Relaxed structures from a DFT study of these cases:
- a Si dangling bond (backed by two O and one Si) with added H near the interface of SiO2 on Si(111)
- a Si dangling bond (backed by two O and one Si) near the interface of SiO2 on Si(111)

They can include metastable forms and reference structures, such as a clean host or a free molecule. Learned potentials proposed many of the starting structures, and made any amorphous part.

A periodic cell (H7O85Si182, charge +1), relaxed in r2SCAN:
274
Lattice="11.5491 0 0 0 13.3358 0 -0.2515 0.7446 30.4363" pbc="T T T"
Si 9.542 3.63 0.546
Si 7.614 0.203 0.63
Si 11.44 0.287 0.674
Si 1.957 3.454 0.719
Si 0.033 6.904 0.717
Si 3.756 6.937 0.719
Si 1.856 10.278 0.698
Si 5.609 10.339 0.672
Si 9.59 10.266 0.651
Si 3.782 0.392 0.759
Si 5.675 3.602 0.797
Si 7.617 6.856 0.827
Si 7.593 9.171 1.325
Si 7.647 2.465 1.373
Si 11.459 2.511 1.42
Si 1.851 12.523 1.412
Si 1.901 5.721 1.462
Si 9.61 5.812 1.466
Si 11.495 9.142 1.466
Si 3.755 9.158 1.5
Si 5.675 12.528 1.486
Si 9.544 12.476 1.46
Si 5.661 5.819 1.56
Si 3.821 2.503 1.73
Si 7.621 9.162 3.73
Si 7.647 2.474 3.766
Si 11.476 2.496 3.798
Si 1.888 5.783 3.822
Si 9.59 5.81 3.821
Si 11.483 9.146 3.818
Si 3.78 9.158 3.845
Si 1.851 12.5 3.789
Si 5.694 12.501 3.84
Si 9.552 12.481 3.814
Si 5.69 5.825 3.892
Si 3.795 2.49 4.02
Si 1.828 1.364 4.639
Si 9.556 1.371 4.591
Si 7.644 4.7 4.58
Si 11.503 4.705 4.607
Si 1.857 8.021 4.592
Si 9.539 8.048 4.575
Si 5.716 8.063 4.611
Si 3.764 11.387 4.615
Si 7.622 11.366 4.585
Si 11.481 11.375 4.591
Si 5.745 1.369 4.654
Si 3.785 4.721 4.708
Si 7.641 4.722 6.944
Si 1.867 8.035 6.947
Si 9.553 8.049 6.949
Si 1.84 1.36 6.997
Si 5.724 1.359 6.998
Si 9.563 1.359 6.958
Si -0.022 4.727 6.95
Si 3.794 4.719 7.035
Si 5.717 8.058 6.969
Si 3.774 11.379 6.977
Si 7.635 11.361 6.95
Si 11.48 11.37 6.951
Si 5.735 3.588 7.749
Si 9.583 3.609 7.662
Si -0.061 6.947 7.743
Si 1.845 10.253 7.742
Si 7.638 0.244 7.755
Si 11.466 0.242 7.774
Si 3.779 0.261 7.779
Si 1.863 3.587 7.775
Si 3.79 6.946 7.769
Si 7.633 6.94 7.757
Si 5.704 10.274 7.764
Si 9.558 10.265 7.758
Si 9.878 3.791 9.964
Si 3.771 0.256 10.146
Si 1.871 3.604 10.123
Si 5.664 3.617 10.094
Si 3.79 6.93 10.117
Si 7.625 6.936 10.122
Si -0.018 6.974 10.105
Si 1.842 10.249 10.098
Si 5.698 10.242 10.123
Si 9.559 10.262 10.127
Si 7.607 13.488 10.107
Si 11.448 13.566 10.13
H 8.582 3.046 10.48
Si -0.024 2.452 10.913
Si 3.777 2.496 10.911
Si 1.875 5.819 10.925
Si 5.7 5.814 10.931
Si 9.597 5.912 10.903
Si 3.761 9.146 10.89
Si 7.635 9.162 10.928
Si 1.835 12.456 10.894
Si 7.322 2.269 11.034
Si -0.074 9.165 10.955
Si 5.672 12.44 10.953
Si 9.531 12.466 10.983
Si 9.592 5.824 13.25
Si 3.76 9.146 13.231
Si 1.826 12.435 13.24
Si 7.637 2.443 13.333
Si -0.088 2.486 13.256
Si 3.803 2.538 13.259
Si 1.882 5.814 13.287
Si 5.681 5.795 13.289
Si -0.096 9.126 13.334
Si 7.638 9.159 13.292
Si 5.7 12.467 13.322
Si 9.499 12.468 13.356
Si 1.876 1.358 13.865
Si 7.659 4.702 13.947
Si -0.047 4.701 14.045
Si 5.693 8.042 13.969
Si 3.758 11.347 14.046
Si 5.676 1.375 14.073
Si 9.575 1.363 14.142
Si 1.866 8.03 14.073
Si 9.511 8.008 14.146
Si 11.429 11.361 14.091
Si 3.766 4.723 14.208
Si 7.585 11.341 14.218
Si 1.921 1.339 16.149
Si 7.694 4.652 16.263
Si 5.69 8.037 16.286
Si 5.696 1.398 16.411
Si -0.02 4.711 16.393
Si 1.879 8.03 16.428
Si 3.733 11.333 16.392
Si 11.371 11.355 16.449
Si 9.6 1.4 16.537
Si 9.478 7.936 16.541
Si 7.547 11.323 16.645
Si 3.769 4.729 16.656
Si 1.762 10.267 17.121
Si 0.063 13.613 17.093
Si 3.779 13.567 17.065
Si 1.809 3.447 17.173
Si 5.798 3.635 17.175
Si 7.448 6.786 17.174
Si -0.04 6.924 17.193
Si 7.6 13.639 17.2
Si 9.616 3.674 17.259
Si 3.849 7.047 17.332
Si 5.551 10.149 17.302
Si 9.492 10.149 17.331
H 3.718 13.592 18.544
O 1.513 2.995 18.746
O 6.918 6.464 18.725
O 0.541 13.787 18.669
O 7.417 0.545 18.82
O 6.158 3.868 18.775
O 1.647 10.31 18.751
O 9.732 3.909 18.894
O 4.133 7.436 18.933
O 5.231 9.847 18.911
O 9.568 9.915 18.973
Si 0.16 6.827 19.528
Si 1.19 1.634 19.573
Si 6.565 5.168 19.669
H 1.199 5.841 19.903
Si 4.53 8.722 19.883
O 10.239 6.286 20.049
O 7.987 11.662 20.041
O 0.588 8.292 20.13
Si 9.524 4.827 20.232
Si 1.606 9.565 20.18
Si 8.03 13.268 20.171
O 2.537 1.098 20.28
Si 8.906 10.376 20.379
O 9.539 13.79 20.36
O 7.931 4.898 20.487
O 3.132 9.184 20.549
O 0.117 1.92 20.736
O 5.303 5.373 20.67
O 7.984 9.243 21.059
O 5.53 8.487 21.152
O 1.11 10.655 21.25
O 10.043 10.749 21.44
O 7.197 13.739 21.434
Si 10.631 0.905 21.458
O 4.778 1.392 21.536
O 10.163 4.175 21.541
Si 3.18 1.47 21.708
Si -0.126 11.306 22.042
O -0.145 12.919 21.961
O 2.731 2.968 22.142
Si 6.708 9.174 22.059
Si 5.183 5.524 22.281
Si 6.031 0.876 22.404
O 1.369 6.82 22.594
O 6.303 10.652 22.584
O 10.001 1.794 22.663
O 6.631 6.12 22.664
O 3.927 6.453 22.741
Si 10.443 3.352 22.891
O 2.662 13.778 22.856
H 0.588 7.225 22.978
O 5.118 4.118 23.077
O 0.437 3.406 23.268
O 5.557 13.002 23.334
O 6.623 2.026 23.354
Si 2.005 3.39 23.537
O 7.091 8.429 23.465
Si 2.547 6.351 23.608
O -0.018 10.852 23.573
Si 6.034 11.575 23.883
Si 7.016 6.907 24.008
Si 6.003 3.281 24.134
O 9.708 4.039 24.138
O 2.452 4.818 24.079
Si 2.283 0.71 24.419
O 8.418 6.348 24.625
O 2.377 2.3 24.671
O 0.757 13.616 24.678
O 7.228 4.074 24.794
O 4.823 11.036 24.799
O 7.339 11.75 24.842
O 2.297 10.876 24.936
H 9.868 13.074 24.856
O 5.784 6.616 25.044
O 2.385 7.169 25.005
Si 0.714 10.59 24.978
Si 8.643 4.785 25.063
O 0.571 9.027 25.307
O 5.045 2.833 25.354
O 3.312 13.24 25.368
Si 3.546 11.652 25.58
Si 11.109 13.07 25.625
Si 1.478 7.946 26.092
O 0.026 11.567 26.067
Si 7.547 11.984 26.433
O 9.081 4.678 26.617
Si 5.73 6.265 26.63
O 7.531 13.554 26.816
O 10.923 0.658 26.928
Si 5.093 3.245 26.917
O 8.949 11.302 26.882
O 5.8 4.702 27.025
O 0.358 7.127 26.957
O 7.039 7.031 27.145
O 2.481 8.608 27.182
O 3.76 11.424 27.171
O 4.361 6.795 27.272
O 6.373 11.268 27.253
O 3.629 3.313 27.57
O 5.914 2.123 27.73
O 8.48 2.429 27.807
O 10.932 3.174 27.8
O 10.64 9.375 27.787
Si 7.308 1.353 27.944
O 1.555 1.768 27.905
Si 9.416 3.729 27.885
Si -0.046 1.673 28.024
Si 3.769 8.089 28.013
O 4.915 9.222 28.031
Si 5.028 10.831 27.99
O 9.474 7.054 28.083
Si 10.915 7.786 28.063
Si 9.318 10.277 28.074
O 8.076 9.243 28.246
Si 7.975 7.63 28.279
Si 2.684 2.629 28.672
O 9.218 4.455 29.327
O 9.48 11.117 29.445
O 7.329 14.054 29.431
O 11.074 1.087 29.471
O 0.02 7.611 29.524
O 3.374 7.693 29.518
O 5.075 11.363 29.507
O 3.513 1.573 29.597
O 1.984 3.808 29.564
H 1.622 10.977 29.642
O 7.28 7.218 29.664
H 5.259 4.367 29.752

A periodic cell (H7O85Si182, charge +1), relaxed in r2SCAN:
274
Lattice="11.5491 0 0 0 13.3358 0 -0.2515 0.7446 30.4363" pbc="T T T"
Si 9.532 3.627 0.545
Si 7.604 0.202 0.631
Si 11.429 0.286 0.674
Si 1.948 3.452 0.718
Si 0.022 6.9 0.719
Si 3.742 6.932 0.721
Si 1.839 10.28 0.691
Si 5.599 10.338 0.673
Si 9.579 10.265 0.652
Si 3.772 0.391 0.758
Si 5.664 3.6 0.796
Si 7.607 6.853 0.828
Si 7.582 9.169 1.324
Si 7.636 2.464 1.373
Si 11.449 2.51 1.419
Si 1.839 12.523 1.41
Si 1.886 5.716 1.47
Si 9.6 5.809 1.468
Si 11.482 9.139 1.466
Si 3.738 9.158 1.489
Si 5.664 12.527 1.487
Si 9.533 12.475 1.46
Si 5.649 5.816 1.56
Si 3.811 2.501 1.731
Si 7.609 9.164 3.728
Si 7.637 2.472 3.766
Si 11.464 2.495 3.797
Si 1.865 5.775 3.832
Si 9.579 5.805 3.823
Si 11.468 9.146 3.818
Si 3.755 9.162 3.833
Si 1.838 12.502 3.787
Si 5.681 12.503 3.84
Si 9.54 12.483 3.814
Si 5.675 5.822 3.892
Si 3.784 2.489 4.021
Si 1.816 1.365 4.64
Si 9.547 1.372 4.593
Si 7.634 4.698 4.581
Si 11.482 4.696 4.629
Si 1.838 8.018 4.589
Si 9.525 8.045 4.573
Si 5.692 8.068 4.586
Si 3.749 11.389 4.612
Si 7.61 11.367 4.583
Si 11.469 11.376 4.59
Si 5.734 1.369 4.658
Si 3.77 4.72 4.709
Si 7.629 4.695 6.946
Si 1.842 8.035 6.945
Si 5.672 8.077 6.939
Si 7.622 11.369 6.948
Si 11.47 11.377 6.95
Si 1.829 1.36 6.999
Si 5.722 1.36 7.002
Si 9.548 1.368 6.957
Si 3.774 4.713 7.036
Si 11.489 4.699 6.978
Si 9.543 8.057 6.95
Si 3.757 11.385 6.974
Si 9.555 3.597 7.736
Si 7.594 6.943 7.683
Si 11.467 6.926 7.736
Si 1.83 10.253 7.743
Si 7.637 0.245 7.766
Si 11.453 0.248 7.78
Si 3.772 0.267 7.779
Si 1.847 3.585 7.783
Si 5.715 3.592 7.755
Si 3.765 6.943 7.759
Si 5.69 10.286 7.756
Si 9.546 10.272 7.752
Si 7.302 7.12 10.005
Si 3.776 0.27 10.147
Si 9.584 3.512 10.084
Si 1.865 3.585 10.129
Si 5.742 3.584 10.096
Si 3.763 6.946 10.108
Si 0.013 6.961 10.096
Si 1.829 10.242 10.099
Si 5.671 10.306 10.116
Si 9.56 10.27 10.118
Si 7.636 13.573 10.118
Si 11.464 13.553 10.14
H 8.589 6.371 10.537
Si -0.049 2.44 10.906
Si 3.809 2.512 10.901
Si 7.649 2.454 10.907
Si 1.887 5.801 10.931
Si 5.625 5.779 10.936
Si 3.76 9.161 10.891
Si 7.609 9.245 10.939
Si 1.848 12.45 10.895
Si 5.702 12.505 10.945
Si 9.9 5.629 11.023
Si -0.09 9.15 10.963
Si 9.53 12.475 10.973
Si 3.83 2.535 13.249
Si 3.768 9.154 13.232
Si 1.842 12.436 13.241
Si 7.676 2.445 13.253
Si -0.065 2.466 13.252
Si 1.899 5.813 13.296
Si 5.702 5.8 13.296
Si 9.622 5.808 13.326
Si -0.083 9.132 13.338
Si 7.641 9.161 13.302
Si 5.715 12.479 13.313
Si 9.513 12.477 13.35
Si 1.904 1.358 13.866
Si 7.671 4.677 13.948
Si 5.725 1.394 14.04
Si 5.696 8.045 13.972
Si 3.775 11.355 14.046
Si 9.585 1.374 14.141
Si -0.007 4.672 14.077
Si 1.878 8.031 14.075
Si 9.528 8.02 14.146
Si -0.109 11.37 14.088
Si 3.787 4.717 14.209
Si 7.598 11.352 14.214
Si 1.94 1.339 16.15
Si 7.708 4.654 16.264
Si 5.7 8.041 16.288
Si 5.724 1.408 16.382
Si 0.004 4.706 16.42
Si 1.892 8.036 16.429
Si 3.748 11.341 16.393
Si 11.383 11.358 16.446
Si 9.615 1.402 16.535
Si 9.487 7.94 16.542
Si 7.558 11.328 16.642
Si 3.788 4.729 16.658
Si 1.775 10.274 17.12
Si 0.078 13.616 17.09
Si 3.809 13.58 17.056
Si 1.834 3.442 17.185
Si 5.817 3.635 17.176
Si 7.458 6.786 17.172
Si -0.028 6.929 17.193
Si 7.614 13.644 17.198
Si 9.629 3.673 17.263
Si 3.861 7.048 17.333
Si 5.563 10.154 17.302
Si 9.502 10.155 17.329
H 3.765 13.617 18.536
O 6.927 6.464 18.723
O 1.657 10.315 18.75
O 0.552 13.783 18.668
O 7.42 0.546 18.818
O 1.545 2.985 18.758
O 6.173 3.866 18.778
O 9.737 3.912 18.898
O 4.14 7.44 18.932
O 5.243 9.849 18.91
O 9.572 9.915 18.971
Si 0.169 6.834 19.528
Si 1.204 1.624 19.578
Si 6.575 5.17 19.67
H 1.208 5.847 19.901
Si 4.538 8.725 19.882
O 10.248 6.291 20.047
O 7.993 11.664 20.039
O 0.598 8.299 20.132
Si 9.533 4.832 20.234
Si 1.615 9.572 20.179
Si 8.034 13.269 20.169
O 2.542 1.075 20.289
Si 8.911 10.377 20.377
O 9.543 13.792 20.358
O 7.939 4.907 20.491
O 3.141 9.19 20.547
O 0.124 1.918 20.734
O 5.31 5.375 20.667
O 7.99 9.245 21.061
O 5.537 8.487 21.151
O 1.118 10.663 21.249
O 10.051 10.751 21.435
O 7.202 13.739 21.433
Si 10.635 0.907 21.455
O 4.781 1.388 21.541
O 10.175 4.182 21.543
Si 3.184 1.457 21.715
Si -0.121 11.309 22.041
O -0.144 12.921 21.963
O 2.729 2.956 22.145
Si 6.713 9.175 22.059
Si 5.185 5.523 22.278
Si 6.037 0.875 22.405
O 1.367 6.809 22.594
O 6.305 10.652 22.583
O 10.002 1.798 22.657
O 6.631 6.121 22.666
O 3.927 6.451 22.739
Si 10.446 3.354 22.892
O 2.669 13.768 22.866
H 0.586 7.212 22.979
O 5.12 4.116 23.071
O 0.438 3.405 23.276
O 5.564 13.002 23.338
O 6.629 2.026 23.353
Si 2.006 3.384 23.54
O 7.093 8.43 23.465
Si 2.548 6.344 23.608
O -0.015 10.85 23.571
Si 6.036 11.572 23.884
Si 7.015 6.908 24.009
Si 6.003 3.28 24.132
O 9.706 4.04 24.136
O 2.46 4.811 24.079
Si 2.285 0.704 24.427
O 8.417 6.349 24.627
O 2.377 2.295 24.676
O 0.758 13.612 24.681
O 7.225 4.077 24.793
O 4.822 11.034 24.798
O 7.34 11.742 24.844
O 2.296 10.872 24.936
H 9.867 13.07 24.854
O 5.782 6.618 25.045
O 2.381 7.162 25.005
Si 0.714 10.586 24.976
Si 8.641 4.785 25.063
O 5.042 2.833 25.35
O 0.57 9.023 25.305
O 3.312 13.236 25.378
Si 3.546 11.646 25.582
Si 11.107 13.066 25.625
Si 1.475 7.942 26.091
O 0.023 11.562 26.066
Si 7.544 11.976 26.436
O 9.077 4.675 26.616
Si 5.726 6.262 26.63
O 7.522 13.545 26.82
Si 5.087 3.242 26.913
O 8.946 11.297 26.884
O 10.919 13.988 26.928
O 5.795 4.699 27.023
O 0.355 7.124 26.958
O 7.036 7.027 27.147
O 2.478 8.604 27.181
O 3.758 11.412 27.172
O 4.358 6.792 27.274
O 6.37 11.252 27.252
O 3.622 3.31 27.567
O 5.906 2.119 27.726
O 8.473 2.424 27.802
O 10.924 3.17 27.8
O 10.637 9.371 27.79
Si 7.3 1.349 27.943
O 1.548 1.766 27.907
Si 9.408 3.724 27.884
Si -0.053 1.669 28.025
Si 3.762 8.082 28.018
O 4.908 9.215 28.049
Si 5.025 10.823 27.994
O 9.471 7.049 28.084
Si 10.912 7.782 28.064
Si 9.315 10.273 28.076
O 8.073 9.238 28.25
Si 7.972 7.625 28.282
Si 2.678 2.629 28.671
O 9.207 4.449 29.326
O 9.474 11.114 29.446
O 7.32 14.054 29.432
O 11.064 1.084 29.47
O 0.016 7.606 29.527
O 3.358 7.677 29.519
O 5.075 11.367 29.507
O 3.507 1.574 29.597
O 1.979 3.809 29.562
H 1.596 10.98 29.635
O 7.276 7.212 29.666
H 5.247 4.365 29.751

A periodic cell (H7O85Si182, charge +1), relaxed in r2SCAN:
274
Lattice="11.5491 0 0 0 13.3358 0 -0.2515 0.7446 30.4363" pbc="T T T"
Si 9.53 3.621 0.542
Si 7.603 0.195 0.626
Si 9.579 10.255 0.646
Si 11.429 0.278 0.669
Si 1.946 3.445 0.717
Si 0.021 6.893 0.713
Si 3.742 6.927 0.718
Si 1.845 10.269 0.694
Si 5.599 10.33 0.67
Si 3.771 0.383 0.755
Si 5.662 3.593 0.792
Si 7.606 6.846 0.824
Si 7.582 9.161 1.32
Si 7.634 2.457 1.369
Si 11.447 2.503 1.416
Si 1.839 12.514 1.407
Si 1.886 5.71 1.465
Si 9.599 5.802 1.464
Si 3.744 9.148 1.498
Si 11.483 9.131 1.461
Si 5.664 12.519 1.483
Si 9.533 12.464 1.45
Si 5.648 5.809 1.556
Si 3.81 2.493 1.727
Si 7.608 9.15 3.724
Si 7.635 2.464 3.761
Si 11.465 2.486 3.794
Si 1.866 5.766 3.828
Si 9.577 5.798 3.819
Si 3.766 9.146 3.843
Si 11.471 9.134 3.813
Si 1.84 12.49 3.783
Si 5.682 12.491 3.836
Si 9.54 12.462 3.802
Si 5.674 5.813 3.888
Si 3.784 2.478 4.018
Si 1.817 1.353 4.635
Si 9.546 1.351 4.569
Si 7.632 4.691 4.576
Si 11.48 4.689 4.624
Si 1.842 8.007 4.59
Si 9.526 8.037 4.569
Si 5.704 8.051 4.607
Si 3.752 11.377 4.612
Si 7.61 11.353 4.578
Si 11.471 11.363 4.585
Si 5.734 1.358 4.652
Si 3.77 4.709 4.705
Si 9.547 1.325 6.929
Si 7.617 4.702 6.941
Si 1.853 8.019 6.946
Si 9.539 8.043 6.943
Si 7.621 11.348 6.942
Si 11.47 11.357 6.945
Si 1.83 1.346 6.994
Si 5.719 1.35 6.997
Si -0.054 4.696 6.975
Si 3.775 4.706 7.031
Si 5.703 8.046 6.966
Si 3.762 11.369 6.974
Si 9.546 3.568 7.661
Si 7.624 6.927 7.749
Si 11.466 6.93 7.732
Si 1.833 10.239 7.739
Si 7.629 0.223 7.754
Si 11.457 0.228 7.77
Si 3.773 0.253 7.775
Si 1.848 3.573 7.772
Si 5.714 3.581 7.75
Si 3.777 6.932 7.766
Si 5.693 10.264 7.759
Si 9.547 10.258 7.753
Si 9.55 3.217 9.96
Si 3.775 0.268 10.143
Si 1.857 3.591 10.116
Si 5.727 3.594 10.092
Si 3.782 6.92 10.113
Si -0.001 6.979 10.092
Si 7.563 6.993 10.117
Si 1.846 10.239 10.095
Si 5.679 10.271 10.119
Si 9.553 10.263 10.122
Si 7.613 13.516 10.107
Si 11.462 13.528 10.131
H 9.478 4.668 10.607
Si -0.031 2.414 10.906
Si 7.584 2.386 10.901
Si 3.8 2.514 10.896
Si 1.87 5.804 10.928
Si 5.688 5.796 10.928
Si 3.763 9.138 10.889
Si 7.614 9.207 10.931
Si 1.854 12.443 10.892
Si 5.681 12.468 10.945
Si 9.563 6.202 11.021
Si -0.079 9.172 10.958
Si 9.524 12.463 10.972
Si -0.091 2.484 13.248
Si 3.816 2.548 13.243
Si 7.671 2.459 13.248
Si 3.761 9.16 13.229
Si 1.831 12.448 13.238
Si 1.884 5.824 13.288
Si 5.682 5.806 13.286
Si 9.583 5.874 13.326
Si -0.093 9.143 13.34
Si 7.63 9.182 13.298
Si 5.704 12.489 13.312
Si 9.501 12.48 13.349
Si 1.887 1.375 13.855
Si 7.654 4.7 13.94
Si 5.713 1.408 14.031
Si -0.043 4.707 14.035
Si 5.69 8.052 13.969
Si 3.764 11.364 14.044
Si 9.571 1.378 14.137
Si 1.868 8.042 14.072
Si -0.117 11.38 14.087
Si 3.769 4.728 14.203
Si 9.508 8.061 14.185
Si 7.583 11.364 14.218
Si 1.926 1.35 16.139
Si 7.694 4.663 16.258
Si 5.689 8.049 16.286
Si 5.712 1.416 16.374
Si -0.021 4.718 16.386
Si 1.879 8.042 16.426
Si 3.736 11.348 16.391
Si 11.374 11.368 16.445
Si 9.602 1.41 16.53
Si 9.475 7.959 16.571
Si 7.547 11.338 16.646
Si 3.771 4.738 16.651
Si 3.795 13.59 17.044
Si 1.764 10.281 17.118
Si 0.067 13.626 17.084
Si 1.812 3.455 17.167
Si 5.8 3.643 17.167
Si 7.444 6.795 17.174
Si -0.039 6.931 17.19
Si 7.602 13.653 17.195
Si 9.615 3.682 17.253
Si 3.848 7.056 17.329
Si 5.55 10.161 17.303
Si 9.495 10.173 17.343
H 3.749 13.634 18.524
O 0.545 0.459 18.66
O 1.514 3.003 18.74
O 6.909 6.466 18.721
O 1.646 10.318 18.748
O 7.411 0.558 18.814
O 6.156 3.869 18.77
O 9.731 3.918 18.887
O 4.125 7.445 18.93
O 5.227 9.855 18.91
O 9.578 9.948 18.985
Si 0.159 6.83 19.524
Si 1.191 1.642 19.567
Si 6.561 5.169 19.665
H 1.195 5.842 19.904
Si 4.524 8.73 19.881
O 10.235 6.293 20.042
O 7.973 11.675 20.045
O 0.587 8.296 20.123
Si 9.521 4.833 20.226
Si 1.601 9.572 20.175
Si 8.024 13.281 20.166
O 2.536 1.104 20.275
Si 8.897 10.393 20.387
O 9.536 13.796 20.352
O 7.927 4.903 20.481
O 3.126 9.194 20.548
O 0.115 1.927 20.728
O 5.298 5.373 20.665
O 5.524 8.489 21.149
O 7.976 9.25 21.053
O 1.093 10.658 21.244
Si 10.628 0.912 21.449
O 7.195 13.759 21.429
O 4.772 1.399 21.538
O 10.161 4.183 21.536
O 10.024 10.765 21.458
Si 3.174 1.474 21.707
Si -0.135 11.316 22.043
O -0.147 12.928 21.955
O 2.721 2.971 22.141
Si 6.702 9.177 22.054
Si 5.176 5.525 22.276
Si 6.027 0.883 22.402
O 1.362 6.815 22.589
O 6.296 10.654 22.58
O 9.996 1.801 22.653
O 6.624 6.121 22.661
O 3.92 6.454 22.736
Si 10.436 3.358 22.885
O 2.655 13.781 22.854
H 0.576 7.211 22.973
O 5.11 4.12 23.073
O 0.428 3.414 23.269
O 5.556 13.004 23.328
O 6.618 2.029 23.356
Si 1.997 3.393 23.537
O 7.085 8.43 23.46
Si 2.541 6.351 23.604
O -0.018 10.862 23.574
Si 6.029 11.577 23.879
Si 7.007 6.909 24.005
Si 5.994 3.284 24.133
O 9.695 4.043 24.13
O 2.449 4.819 24.081
Si 2.275 0.71 24.416
O 8.409 6.351 24.624
O 2.366 2.3 24.67
O 0.749 13.615 24.674
O 7.217 4.08 24.794
O 4.816 11.04 24.795
O 7.333 11.748 24.839
O 2.293 10.873 24.937
H 9.861 13.067 24.851
O 5.774 6.618 25.04
O 2.377 7.172 25
Si 0.709 10.591 24.978
Si 8.634 4.787 25.06
O 0.562 9.028 25.305
O 5.033 2.835 25.35
O 3.304 13.241 25.365
Si 3.541 11.653 25.578
Si 11.102 13.069 25.621
Si 1.468 7.946 26.087
O 0.022 11.568 26.069
Si 7.54 11.978 26.431
O 9.074 4.675 26.613
Si 5.718 6.263 26.626
O 7.522 13.547 26.814
O 10.911 0.658 26.922
Si 5.082 3.243 26.913
O 8.941 11.295 26.877
O 5.787 4.701 27.023
O 0.349 7.122 26.95
O 7.029 7.027 27.142
O 2.469 8.606 27.181
O 6.366 11.259 27.25
O 3.756 11.424 27.169
O 4.35 6.794 27.269
O 3.618 3.309 27.568
O 5.904 2.12 27.723
O 8.471 2.425 27.801
O 10.922 3.171 27.799
O 10.632 9.368 27.784
Si 7.298 1.349 27.939
O 1.545 1.763 27.901
Si 9.406 3.725 27.881
Si -0.056 1.669 28.021
Si 3.756 8.085 28.013
O 4.902 9.218 28.033
Si 5.02 10.827 27.988
O 9.465 7.046 28.077
Si 10.906 7.778 28.058
Si 9.31 10.27 28.069
O 8.068 9.236 28.243
Si 7.966 7.623 28.276
Si 2.674 2.623 28.669
O 9.205 4.449 29.323
O 9.471 11.109 29.44
O 7.317 14.051 29.427
O 11.064 1.082 29.466
O 0.011 7.6 29.52
O 3.36 7.684 29.517
O 5.068 11.359 29.505
O 3.502 1.566 29.593
O 1.974 3.801 29.562
H 1.611 10.965 29.638
H 5.245 4.357 29.748
O 7.273 7.208 29.661
